Relaxed structures from a DFT study of Al on Si's site in a stack of amorphous SiO2 between TaN(001) electrodes with 4.0 more O per nm²

They can include metastable forms and reference structures, such as a clean host or a free molecule. Learned potentials proposed many of the starting structures, and made any amorphous part.

A periodic cell (AlN65O104Si46Ta65), relaxed in r2SCAN:
281
Lattice="11.2093 0 0 0 11.2093 0 0.1542 0.5646 28.8184" pbc="T T T"
Ta 10.775 2.911 0.025
N 1.72 3.233 0.048
Ta 9.911 7.275 0.037
N 0.892 7.584 0.048
N 0.018 0.721 0.062
N 8.624 2.352 0.059
N 6.018 4.18 0.068
N 10.295 5.053 0.141
N 3.376 5.947 0.091
N 7.712 6.803 0.1
Ta 7.197 8.929 0.091
Ta 9.104 0.188 0.226
Ta 2.238 1.025 0.181
N 8.197 4.693 1.62
Ta 5.194 8.574 2.006
Ta 2.63 10.247 2.048
Ta 4.177 1.697 2.13
N 6.435 2.008 2.097
N 4.049 3.897 2.106
N 1.14 5.292 2.079
N 5.53 6.358 2.135
Ta 9.556 9.484 2.136
N 10.835 2.859 2.186
Ta 1.899 3.253 2.223
Ta 3.258 5.924 2.239
N 9.923 7.262 2.206
N 3.045 8.086 2.178
Ta 6.807 10.923 2.17
N 8.86 0.445 2.3
Ta 11.066 0.605 2.258
N 2.002 1.105 2.336
Ta 8.581 2.636 2.287
Ta 6.215 4.232 2.29
Ta 10.196 5.017 2.304
Ta 7.765 6.653 2.323
Ta 0.968 7.488 2.273
N 7.433 8.816 2.257
N 0.539 9.705 2.268
N 4.694 10.759 2.253
N 5.036 8.403 4.213
N 4.453 1.514 4.292
Ta 6.496 2.209 4.276
Ta 10.615 2.956 4.281
Ta 3.801 3.645 4.28
Ta 1.327 5.577 4.266
Ta 5.72 6.361 4.31
Ta 9.841 7.033 4.322
N 2.576 10.201 4.312
N 6.937 11.208 4.322
N 0.084 0.912 4.399
N 1.585 3.393 4.449
Ta 8.184 4.63 4.421
N 3.551 5.838 4.429
N 0.703 7.734 4.435
N 9.404 9.225 4.358
Ta 9.159 0.216 4.483
N 8.598 2.393 4.532
Ta 7.189 8.97 4.478
Ta 0.327 9.904 4.515
Ta 4.792 10.536 4.464
Ta 2.255 1.255 4.561
N 5.947 4.255 4.558
N 7.767 6.815 4.627
Ta 2.911 7.963 4.558
N 10.393 5.018 4.682
Ta 4.147 1.605 6.486
N 6.335 1.92 6.473
Ta 5.288 8.598 6.465
Ta 2.51 10.364 6.523
Ta 6.862 10.95 6.501
N 8.933 0.449 6.592
Ta 11.116 0.625 6.569
Ta 1.835 3.241 6.615
N 3.877 3.828 6.563
N 8.22 4.621 6.603
Ta 3.316 6.041 6.61
N 9.981 7.216 6.649
Ta 1.02 7.544 6.59
Ta 9.478 9.48 6.58
N 10.759 2.849 6.748
N 1.284 5.389 6.68
N 5.579 6.37 6.693
N 3.121 8.252 6.672
N 7.445 8.798 6.688
N 4.686 10.712 6.65
N 1.991 1.171 6.791
Ta 8.439 2.543 6.768
Ta 6 4.152 6.793
N 0.444 9.669 6.754
Ta 10.423 5.01 6.943
Ta 7.811 6.678 6.888
N 4.258 1.616 8.638
Ta 6.503 2.232 8.64
N 5.179 8.555 8.649
N 6.836 11.14 8.641
N 2.561 10.272 8.717
Ta 9.028 0.196 8.759
N 11.177 0.722 8.78
N 1.785 3.316 8.826
Ta 8.279 4.684 8.815
N 3.431 5.915 8.76
Ta 9.866 7.147 8.804
N 0.883 7.583 8.773
Ta 2.957 8.076 8.791
N 9.474 9.287 8.765
N 8.686 2.48 8.894
Ta 4.049 3.807 8.9
Ta 7.288 8.927 8.903
Ta 0.42 9.823 8.939
Ta 4.794 10.667 8.906
Ta 10.784 2.991 9.04
N 6.172 4.34 9.046
Ta 5.649 6.386 8.983
Ta 2.104 1.159 9.075
Ta 1.191 5.394 9.09
N 7.753 6.822 9.142
N 10.295 5.086 9.287
O 8.717 11.362 10.617
O 3.189 8.345 10.659
O 4.704 10.821 10.714
O 2.379 1.113 10.848
O 4.232 3.64 10.806
O 5.219 6.71 10.843
O 7.072 9.042 10.773
O 0.224 9.528 10.821
O 10.994 2.495 10.984
O 1.471 5.512 11.029
O 9.545 7.724 11.457
O 6.769 3.232 11.725
Si 4.202 7.651 11.714
O 9.172 3.958 11.768
Al 3.665 0.451 11.885
Si 10.517 8.988 12.035
Si 5.154 3.148 12.057
O 7.564 5.8 12.194
Si 8.558 11.262 12.204
Si 10.062 2.692 12.283
Si 6.625 9.224 12.322
O 4.655 1.714 12.508
O 5.094 8.746 12.539
Si 7.787 4.225 12.57
Si 2.017 5.703 12.55
Si 8.506 7.041 12.618
O 9.002 1.506 12.694
O 3.204 6.819 12.665
O 9.624 10.15 12.681
O 7.079 10.752 12.693
O 2.792 10.554 12.873
O 2.688 4.407 13.239
O 7.556 8.209 13.178
O 5.219 4.247 13.252
O 0.124 8.401 13.288
O 0.84 5.987 13.616
O 10.55 3.038 13.818
O 9.501 6.546 13.774
Si 10.997 7.055 14.142
O 8.127 3.962 14.154
Si 3.961 4.488 14.231
Si 2.404 10.619 14.389
O 0.93 11.288 14.849
Si 9.38 3.221 14.963
O 4.395 5.78 15.113
O 3.745 3.249 15.236
O 3.58 11.415 15.213
O 2.052 9.269 15.324
O 8.726 1.879 15.634
O 10.964 7.251 15.733
O 6.142 2.24 15.8
Si 0.986 10.256 16.142
O 10.044 3.994 16.25
Si 4.781 2.86 16.406
Si 7.424 1.606 16.549
Si 4.792 5.762 16.696
O 10.815 9.627 16.698
O 8.573 7.946 16.796
O 7.111 11.233 16.762
Si 3.497 11.481 16.837
Si 10.2 8.104 16.88
O 6.024 6.799 16.968
O 5.219 4.247 17.142
O 1.956 11.04 17.24
O 4.009 1.755 17.306
O 3.374 6.032 17.435
O 4.569 10.443 17.459
Si 10.794 3.682 17.671
O 1.025 4.484 17.703
Si 7.214 7.664 17.688
O 10.931 2.039 17.831
Si 6.121 10.574 17.89
O 7.546 2.281 18.048
O 6.636 9.085 18.166
O 10.654 7.549 18.308
Si 2.287 5.305 18.388
O 1.945 1.882 19.019
O 9.923 4.181 18.964
O 7.653 6.883 19.028
Si 0.467 1.277 19.073
O 1.72 6.546 19.243
O 6.203 11.557 19.18
O 3.124 4.234 19.286
O 0.479 10.886 19.361
Si 7.153 1.637 19.491
Si 0.309 7.217 19.627
Si 2.735 2.849 20.016
O 8.518 1.103 20.188
O 3.97 1.906 20.434
O 11.014 1.796 20.452
O 6.365 2.643 20.53
Si 9.809 4.83 20.455
O 10.736 6.132 20.495
O 0.538 8.54 20.487
Si 7.833 6.787 20.624
Si 0.438 10.104 20.799
O 8.287 5.253 20.852
O 7.67 10.088 21.116
O 1.773 3.277 21.267
O 8.92 7.82 21.338
Si 8.787 11.244 21.372
Si 5.157 2.064 21.501
O 6.6 7.544 21.46
O 10.238 10.541 21.482
Si 0.273 2.774 21.621
O 10.354 3.913 21.665
O 1.696 10.365 21.819
Si 7.679 8.712 21.952
O 5.95 0.874 22.279
O 8.513 0.75 22.813
O 4.267 2.656 22.772
O 0.294 1.95 22.991
Si 2.264 10.256 23.344
Si 7.069 1.065 23.451
O 7.694 9.222 23.479
O 3.483 11.35 23.505
O 2.817 8.813 23.88
Si 3.713 1.694 23.997
O 7.089 2.557 24.096
O 0.975 10.517 24.277
Si 0.749 2.239 24.5
O 6.632 11.295 24.644
O 2.308 1.944 24.733
O 0.772 3.836 24.72
O 8.591 7.538 24.926
Si 8.392 9.132 24.942
O 5.742 4.606 25.021
O 3.961 6.65 24.969
O 5.121 9.079 24.989
Si 3.725 8.262 25.118
O 9.679 10.102 25.059
O 4.763 2.051 25.173
O 10.486 5.768 25.163
Si 6.06 3.028 25.269
O 11.016 1.277 25.426
Si 11.093 10.842 25.399
Si 5.965 10.262 25.676
Si 0.289 4.772 25.916
Si 4.829 5.627 25.896
Si 9.373 6.605 25.943
O 7.371 9.52 26.226
O 3.123 8.533 26.627
O 8.427 5.533 26.701
O 6.673 2.776 26.76
O 1.286 5.695 26.823
O 0.385 10.367 26.849
O 5.117 11.03 26.781
O 3.997 4.616 26.871
O 5.701 6.617 26.86
O 10.827 3.704 26.953
O 10.066 7.643 26.967
Ta 8.252 4.912 28.487
Ta 3.198 8.698 28.543
N 5.309 8.953 28.553
N 2.685 10.721 28.62
N 4.475 2.1 28.71
Ta 6.548 2.574 28.67
Ta 1.412 5.987 28.727
Ta 5.817 6.933 28.745
N 9.506 9.892 28.731
Ta 4.91 11.081 28.732
Ta 3.965 4.286 28.781
Ta 0.476 10.283 28.766
N 7.059 11.697 28.775

A periodic cell (AlN65O104Si46Ta65), relaxed in r2SCAN:
281
Lattice="11.2093 0 0 0 11.2093 0 0.1542 0.5646 28.8184" pbc="T T T"
Ta 3.794 3.748 0.001
N 9.385 9.319 0.006
N 0.006 0.753 0.109
N 8.626 2.397 0.137
Ta 10.805 2.945 0.076
N 1.716 3.253 0.083
N 5.994 4.215 0.108
N 3.373 5.983 0.121
N 7.702 6.829 0.122
Ta 9.898 7.252 0.069
N 0.885 7.612 0.076
Ta 7.153 8.956 0.118
Ta 2.228 1.045 0.222
N 10.287 5.069 0.183
Ta 9.069 0.203 0.286
N 8.188 4.728 1.653
Ta 5.154 8.598 1.986
N 4.039 3.915 2.137
N 1.124 5.331 2.11
Ta 2.643 10.313 2.072
Ta 4.163 1.708 2.177
N 6.415 2.066 2.153
N 5.524 6.404 2.193
N 9.908 7.323 2.216
N 3.012 8.128 2.192
Ta 9.471 9.543 2.189
N 0.496 9.7 2.17
Ta 6.895 11.018 2.195
Ta 11.062 0.641 2.318
N 10.793 2.909 2.27
Ta 1.879 3.304 2.272
Ta 6.203 4.288 2.332
Ta 3.249 5.96 2.276
Ta 0.938 7.513 2.289
N 7.368 8.859 2.284
N 4.751 10.783 2.279
N 8.912 0.545 2.423
N 1.98 1.162 2.39
Ta 8.539 2.694 2.355
Ta 10.171 5.067 2.358
Ta 7.763 6.691 2.355
N 5.002 8.518 4.204
Ta 3.793 3.701 4.302
Ta 1.299 5.624 4.305
Ta 9.875 7.124 4.337
Ta 0.27 9.958 4.348
N 2.537 10.264 4.343
N 4.433 1.576 4.352
Ta 6.484 2.25 4.383
Ta 10.589 3.003 4.402
Ta 8.155 4.673 4.443
Ta 5.676 6.49 4.434
N 9.376 9.261 4.396
N 6.907 11.226 4.378
N 0.026 0.938 4.534
N 8.571 2.401 4.548
N 1.57 3.447 4.49
N 3.526 5.894 4.455
N 0.732 7.78 4.505
Ta 7.166 8.981 4.51
Ta 4.766 10.62 4.505
Ta 9.119 0.233 4.643
Ta 2.219 1.311 4.613
N 5.921 4.332 4.592
N 7.791 6.852 4.642
Ta 2.894 8.014 4.569
N 10.365 5.086 4.72
Ta 5.258 8.702 6.478
N 0.505 9.736 6.529
Ta 4.111 1.704 6.55
N 6.378 2.038 6.618
N 3.823 3.918 6.582
N 8.137 4.715 6.622
Ta 3.272 6.112 6.645
N 3.098 8.331 6.649
Ta 9.503 9.559 6.614
Ta 2.584 10.471 6.556
Ta 6.809 11.043 6.564
Ta 8.535 2.683 6.741
Ta 1.789 3.317 6.651
N 1.223 5.458 6.721
N 5.515 6.461 6.663
N 9.928 7.313 6.7
Ta 0.979 7.639 6.71
N 7.442 8.902 6.712
N 4.685 10.828 6.714
N 8.876 0.522 6.764
Ta 11.065 0.644 6.766
N 1.945 1.247 6.835
N 10.738 2.928 6.786
Ta 5.947 4.229 6.847
Ta 7.721 6.745 6.888
Ta 10.331 5.117 6.986
N 5.122 8.645 8.64
N 4.182 1.685 8.712
Ta 2.93 8.075 8.73
Ta 0.332 9.938 8.727
N 2.526 10.318 8.725
N 6.794 11.226 8.736
N 3.375 5.995 8.807
N 9.433 9.389 8.834
Ta 8.98 0.309 8.904
N 11.079 0.883 8.933
Ta 6.31 2.275 8.935
N 8.546 2.546 8.851
N 1.693 3.385 8.88
Ta 3.986 3.893 8.907
Ta 8.184 4.785 8.852
Ta 5.615 6.444 8.922
Ta 9.92 7.2 8.881
N 0.832 7.677 8.883
Ta 7.252 9.034 8.894
Ta 4.768 10.766 9
Ta 1.998 1.243 9.122
Ta 10.723 3.063 9.143
N 6.109 4.406 9.135
N 7.775 6.944 9.124
Ta 1.14 5.493 9.157
N 10.235 5.131 9.33
O 7.009 9.203 10.74
O 8.717 0.258 10.778
O 4.013 3.752 10.831
O 5.224 6.828 10.79
O 3.143 8.497 10.78
O 4.384 10.73 10.754
O 2.111 0.813 10.862
O 6.053 2.133 10.857
O 0.686 9.704 10.852
O 10.736 2.746 11.092
O 1.467 5.549 11.086
O 9.989 7.667 11.176
Al 2.625 10.292 11.218
O 8.439 5.574 11.728
Si 4.234 7.68 11.739
Si 5.245 3.226 11.754
Si 10.937 8.923 11.888
O 8.384 3.055 12.036
O 6.217 4.476 12.172
Si 8.911 6.999 12.307
Si 6.716 9.103 12.321
Si 8.767 11.031 12.329
Si 9.864 2.504 12.439
O 9.748 9.772 12.515
Si 7.739 4.393 12.647
Si 2.13 5.626 12.587
O 5.175 8.702 12.617
O 3.304 6.748 12.657
O 7.647 7.858 12.78
O 2.595 10.189 12.917
O 7.324 10.509 12.909
O 9.57 1.021 13.02
O 0.503 8.297 13.146
O 4.767 2.773 13.228
O 2.755 4.265 13.159
O 9.747 6.701 13.627
O 1.037 5.897 13.748
O 10.319 3.27 13.812
Si 3.937 3.84 14.149
Si 11.239 7.065 14.118
O 8.064 4.418 14.255
Si 2.325 10.423 14.427
O 4.74 5.119 14.85
O 0.881 11.121 14.937
Si 9.219 3.487 15.009
O 3.517 11.239 15.202
O 3.45 3.009 15.442
O 1.995 9.093 15.411
O 8.529 2.1 15.523
O 11.055 7.234 15.7
O 5.947 2.09 15.779
Si 0.959 10.101 16.236
O 9.922 4.131 16.323
Si 7.322 1.599 16.469
Si 4.622 2.657 16.509
Si 4.852 5.463 16.464
O 8.572 7.717 16.661
O 7.161 11.194 16.656
O 6.032 6.574 16.762
Si 10.177 7.966 16.846
O 10.766 9.51 16.79
Si 3.491 11.259 16.835
O 3.369 5.863 17.039
O 5.14 4.033 17.215
O 1.979 10.832 17.315
O 3.97 1.502 17.419
O 4.636 10.247 17.352
Si 7.184 7.476 17.522
O 1.004 4.486 17.565
Si 10.759 3.74 17.669
O 10.833 2.093 17.826
Si 6.186 10.455 17.758
O 7.471 2.243 17.975
O 6.702 8.95 17.953
Si 2.303 5.312 18.143
O 10.541 7.367 18.287
O 1.777 6.629 18.928
O 7.529 6.743 18.922
O 1.86 1.973 18.966
O 10.003 4.249 19.019
Si 0.387 1.363 19.078
O 6.242 11.426 19.068
O 3.087 4.296 19.158
O 0.425 10.976 19.343
Si 7.124 1.554 19.406
Si 0.38 7.203 19.508
Si 2.699 2.931 19.933
O 8.517 1.075 20.095
O 0.59 8.586 20.278
O 3.922 1.973 20.368
O 6.333 2.557 20.444
O 10.975 1.866 20.48
Si 9.928 4.909 20.505
O 10.968 6.135 20.53
Si 7.835 6.798 20.5
Si 0.42 10.113 20.731
O 8.399 5.33 20.847
O 8.934 7.894 21.094
O 7.626 10.119 21.085
O 1.774 3.364 21.208
Si 8.774 11.251 21.314
Si 5.112 2.057 21.445
O 6.642 7.528 21.409
O 10.212 10.512 21.432
Si 0.302 2.834 21.632
O 10.4 3.983 21.739
O 1.65 10.325 21.801
Si 7.717 8.714 21.858
O 5.911 0.888 22.256
O 8.495 0.786 22.741
O 4.23 2.644 22.73
O 0.373 1.983 22.984
Si 2.243 10.242 23.32
Si 7.054 1.074 23.407
O 7.785 9.173 23.402
O 3.455 11.344 23.459
O 2.806 8.806 23.871
Si 3.709 1.681 23.968
O 7.089 2.55 24.097
O 0.978 10.516 24.282
Si 0.777 2.247 24.511
O 6.639 11.26 24.574
O 2.329 1.931 24.754
O 0.795 3.835 24.772
O 8.604 7.526 24.933
Si 8.407 9.12 24.9
O 5.724 4.599 25.042
O 3.956 6.654 24.99
O 5.102 9.09 24.989
O 9.687 10.1 25.041
O 4.775 2.029 25.133
Si 3.711 8.266 25.119
O 10.479 5.753 25.2
Si 6.056 3.021 25.269
O 11.012 1.287 25.405
Si 11.088 10.853 25.39
Si 5.976 10.267 25.65
Si 4.826 5.634 25.923
Si 0.288 4.77 25.958
Si 9.37 6.605 25.971
O 7.38 9.516 26.173
O 3.098 8.546 26.626
O 8.42 5.54 26.734
O 6.649 2.778 26.775
O 5.162 11.055 26.772
O 3.99 4.633 26.908
O 1.28 5.706 26.856
O 5.695 6.627 26.883
O 0.359 10.403 26.862
O 10.828 3.71 27.006
O 10.063 7.646 26.993
Ta 8.21 4.935 28.523
Ta 3.189 8.714 28.54
N 5.284 8.979 28.524
N 2.696 10.749 28.623
Ta 6.552 2.612 28.69
Ta 4.926 11.105 28.727
N 4.469 2.136 28.755
Ta 1.402 6.012 28.755
Ta 5.803 6.974 28.772
Ta 0.512 10.368 28.772
N 7.052 11.724 28.791

A periodic cell (N65O104Si47Ta65), relaxed in r2SCAN:
281
Lattice="11.2093 0 0 0 11.2093 0 0.1542 0.5646 28.8184" pbc="T T T"
Ta 3.785 3.734 0.006
N 11.208 0.739 0.11
N 8.621 2.384 0.146
Ta 10.802 2.922 0.081
N 1.711 3.24 0.087
N 5.987 4.205 0.112
N 3.358 5.966 0.128
N 7.694 6.82 0.128
Ta 9.897 7.255 0.066
N 0.877 7.598 0.076
Ta 7.148 8.946 0.124
Ta 2.226 1.032 0.228
N 10.278 5.059 0.189
Ta 9.054 0.194 0.291
N 8.177 4.719 1.665
Ta 5.148 8.588 1.993
N 4.033 3.894 2.141
N 1.116 5.314 2.112
Ta 2.641 10.293 2.073
Ta 4.157 1.688 2.187
N 6.411 2.057 2.159
N 5.506 6.393 2.184
N 9.897 7.305 2.217
N 3.007 8.109 2.193
Ta 9.478 9.517 2.189
N 0.501 9.687 2.176
Ta 6.901 11.007 2.191
Ta 11.054 0.627 2.318
N 10.787 2.894 2.275
Ta 1.87 3.289 2.278
Ta 6.191 4.277 2.338
Ta 3.241 5.94 2.28
Ta 0.929 7.496 2.294
N 7.364 8.855 2.296
N 4.755 10.769 2.297
N 8.91 0.533 2.426
N 1.972 1.143 2.399
Ta 8.533 2.683 2.367
Ta 10.162 5.052 2.362
Ta 7.745 6.686 2.359
N 5.001 8.489 4.212
Ta 3.771 3.688 4.309
Ta 1.289 5.605 4.311
Ta 9.863 7.098 4.342
N 2.519 10.247 4.322
N 4.434 1.573 4.361
Ta 6.494 2.233 4.389
Ta 10.592 2.978 4.407
Ta 8.149 4.655 4.45
Ta 5.68 6.438 4.398
N 9.364 9.228 4.38
Ta 0.259 9.926 4.354
N 6.891 11.209 4.386
N 1.559 3.43 4.502
N 3.519 5.879 4.465
N 0.725 7.756 4.515
Ta 7.16 8.969 4.532
Ta 4.74 10.609 4.524
Ta 9.117 0.2 4.625
N 11.228 0.907 4.55
Ta 2.213 1.296 4.617
N 8.581 2.381 4.56
N 5.91 4.298 4.602
Ta 2.89 7.994 4.553
N 10.36 5.058 4.73
N 7.782 6.834 4.654
Ta 5.254 8.686 6.476
N 0.509 9.736 6.537
Ta 2.641 10.413 6.53
Ta 4.098 1.71 6.564
N 6.376 2.018 6.625
N 3.818 3.908 6.594
N 8.159 4.697 6.627
N 3.106 8.296 6.641
Ta 9.48 9.529 6.587
Ta 6.861 11.023 6.578
N 8.894 0.517 6.747
Ta 1.781 3.275 6.675
N 1.224 5.435 6.716
Ta 3.249 6.094 6.656
N 5.508 6.449 6.668
N 9.922 7.289 6.709
Ta 0.959 7.637 6.731
N 7.43 8.859 6.733
N 4.739 10.845 6.693
Ta 11.056 0.61 6.787
N 1.94 1.19 6.833
Ta 8.514 2.668 6.753
N 10.731 2.907 6.805
Ta 5.957 4.223 6.858
Ta 7.722 6.711 6.907
Ta 10.347 5.099 6.996
N 5.101 8.605 8.642
N 4.188 1.659 8.705
Ta 2.87 8.099 8.706
N 2.553 10.259 8.666
N 3.351 5.98 8.802
N 9.42 9.361 8.797
Ta 0.333 9.894 8.772
Ta 4.841 10.715 8.829
N 6.837 11.229 8.759
Ta 8.984 0.27 8.906
N 8.547 2.516 8.851
N 1.686 3.316 8.891
Ta 3.972 3.863 8.922
Ta 8.148 4.741 8.852
Ta 5.586 6.429 8.917
Ta 9.881 7.162 8.896
N 0.793 7.65 8.908
Ta 7.238 9.018 8.906
N 11.067 0.858 8.98
Ta 1.959 1.111 9.016
Ta 6.298 2.273 8.951
Ta 1.125 5.465 9.126
N 7.738 6.917 9.135
Ta 10.736 3.058 9.157
N 6.075 4.399 9.162
N 10.195 5.1 9.342
O 4.583 10.776 10.743
O 2.225 0.53 10.823
O 3.978 3.713 10.845
O 5.111 6.879 10.785
O 7.004 9.151 10.762
O 0.411 9.704 10.79
O 8.75 11.399 10.79
O 6.044 2.125 10.878
O 3.118 8.745 10.874
O 10.735 2.722 11.107
O 1.441 5.527 11.075
O 9.865 7.663 11.21
Si 3.098 10.436 11.302
Si 5.219 3.205 11.764
O 8.373 5.585 11.78
Si 4.183 7.738 11.763
Si 10.811 8.921 11.894
O 8.37 3.064 12.033
O 6.177 4.462 12.198
Si 6.684 9.113 12.339
Si 9.842 2.497 12.439
Si 8.828 7.006 12.364
Si 8.735 11.018 12.354
Si 2.082 5.646 12.568
O 3.193 6.84 12.636
O 5.132 8.738 12.648
Si 7.703 4.379 12.668
O 9.665 9.737 12.652
O 7.567 7.859 12.862
O 2.823 10.333 12.874
O 7.26 10.537 12.902
O 9.525 1.023 13.034
O 0.481 8.303 13.102
O 4.729 2.763 13.244
O 2.779 4.332 13.168
O 0.98 5.888 13.727
O 9.7 6.73 13.668
O 10.309 3.265 13.809
Si 11.213 7.084 14.093
Si 3.949 3.88 14.155
O 8.042 4.395 14.274
Si 2.435 10.523 14.394
O 4.773 5.154 14.844
O 0.975 11.209 14.818
Si 9.222 3.485 15.011
O 3.61 11.311 15.197
O 2.058 9.178 15.312
O 8.552 2.098 15.549
O 3.465 3.069 15.465
O 11.089 7.292 15.68
O 5.968 2.135 15.786
Si 0.989 10.178 16.127
O 9.942 4.144 16.308
Si 7.331 1.623 16.487
Si 4.649 2.713 16.519
Si 4.883 5.507 16.457
O 8.595 7.801 16.635
O 6.062 6.622 16.747
O 10.791 9.6 16.665
O 7.148 11.22 16.67
Si 10.202 8.052 16.799
Si 3.52 11.321 16.836
O 3.395 5.898 17.027
O 5.178 4.085 17.22
O 1.981 10.904 17.233
O 3.999 1.554 17.429
O 4.627 10.286 17.381
O 1.027 4.509 17.542
Si 7.216 7.525 17.506
Si 10.787 3.753 17.647
O 10.87 2.104 17.805
Si 6.185 10.486 17.781
O 7.479 2.265 17.992
O 6.702 8.98 17.962
Si 2.32 5.343 18.123
O 10.576 7.507 18.256
O 1.785 6.666 18.89
O 7.589 6.781 18.892
O 1.889 2.003 18.958
O 10.023 4.256 18.992
Si 0.418 1.384 19.067
O 6.248 11.454 19.091
O 3.097 4.334 19.151
O 0.476 10.997 19.341
Si 7.138 1.58 19.427
Si 0.397 7.257 19.478
Si 2.72 2.965 19.929
O 8.532 1.095 20.108
O 0.632 8.612 20.289
O 3.948 2.014 20.359
O 10.995 1.896 20.46
O 6.354 2.585 20.466
Si 9.944 4.93 20.471
O 10.963 6.172 20.465
Si 7.863 6.817 20.478
Si 0.452 10.139 20.736
O 8.413 5.341 20.813
O 8.957 7.9 21.102
O 7.653 10.125 21.078
O 1.795 3.384 21.206
Si 8.791 11.263 21.32
O 6.658 7.541 21.374
O 10.238 10.539 21.423
Si 5.125 2.071 21.453
Si 0.318 2.859 21.62
O 10.43 4.023 21.713
O 1.676 10.35 21.809
Si 7.731 8.719 21.851
O 5.922 0.887 22.243
O 4.234 2.636 22.738
O 8.499 0.78 22.753
O 0.367 2.002 22.968
Si 2.256 10.24 23.333
Si 7.052 1.065 23.41
O 7.786 9.169 23.397
O 3.476 11.333 23.482
O 2.808 8.797 23.874
Si 3.711 1.675 23.978
O 7.082 2.541 24.101
O 0.984 10.512 24.284
Si 0.768 2.244 24.501
O 6.618 11.25 24.566
O 2.32 1.925 24.74
O 0.787 3.83 24.775
O 8.592 7.513 24.931
Si 8.407 9.11 24.897
O 5.723 4.593 25.048
O 3.948 6.64 24.994
O 5.102 9.071 24.993
O 9.691 10.084 25.03
O 4.768 2.03 25.148
Si 3.708 8.253 25.126
O 10.462 5.737 25.206
Si 6.054 3.015 25.278
O 11.003 1.279 25.387
Si 11.087 10.844 25.389
Si 5.97 10.256 25.651
Si 4.819 5.623 25.93
Si 0.275 4.758 25.964
Si 9.354 6.593 25.975
O 7.38 9.513 26.165
O 3.093 8.535 26.63
O 8.405 5.531 26.742
O 6.65 2.768 26.78
O 5.157 11.039 26.775
O 3.984 4.619 26.911
O 1.268 5.695 26.859
O 5.685 6.618 26.889
O 0.352 10.399 26.862
O 10.819 3.694 27.011
O 10.051 7.636 26.992
Ta 8.21 4.924 28.534
Ta 3.185 8.708 28.546
N 5.277 8.965 28.535
N 2.686 10.741 28.623
Ta 6.55 2.604 28.695
Ta 4.919 11.095 28.733
N 4.469 2.126 28.763
Ta 1.391 5.998 28.757
Ta 5.798 6.958 28.78
N 9.523 9.879 28.814
Ta 0.495 10.35 28.778
N 7.042 11.715 28.79
